Relaxed crystal structures

Hg2SnSe4 (I-4), relaxed in HSE06:
{"group": "I-4", "cell": {"a": 5.869, "c": 11.888}, "sites": [["Hg", "2a", 0, 0, 0], ["Hg", "2c", 0, 0.5, 0.25], ["Sn", "2b", 0, 0, 0.5], ["Se", "8g", 0.2133, 0.2661, 0.6331]]}

ThPtSn (F-43m), relaxed in HSE06:
{"group": "F-43m", "cell": {"a": 6.772}, "sites": [["Th", "4a", 0, 0, 0], ["Pt", "4c", 0.25, 0.25, 0.25], ["Sn", "4b", 0.5, 0.5, 0.5]]}

Tl2HgSnSe4 (I-42m), relaxed in HSE06:
{"group": "I-42m", "cell": {"a": 8.191, "c": 6.994}, "sites": [["Tl", "4c", 0, 0.5, 0], ["Hg", "2a", 0, 0, 0], ["Sn", "2b", 0, 0, 0.5], ["Se", "8i", 0.1698, 0.1698, 0.2688]]}

Tl2CdSnTe4 (I-42m), relaxed in HSE06:
{"group": "I-42m", "cell": {"a": 8.63, "c": 7.292}, "sites": [["Tl", "4c", 0, 0.5, 0], ["Cd", "2a", 0, 0, 0], ["Sn", "2b", 0, 0, 0.5], ["Te", "8i", 0.1768, 0.1768, 0.2616]]}

ScAuSn (F-43m), relaxed in HSE06:
{"group": "F-43m", "cell": {"a": 6.459}, "sites": [["Sc", "4a", 0, 0, 0], ["Au", "4c", 0.25, 0.25, 0.25], ["Sn", "4b", 0.5, 0.5, 0.5]]}
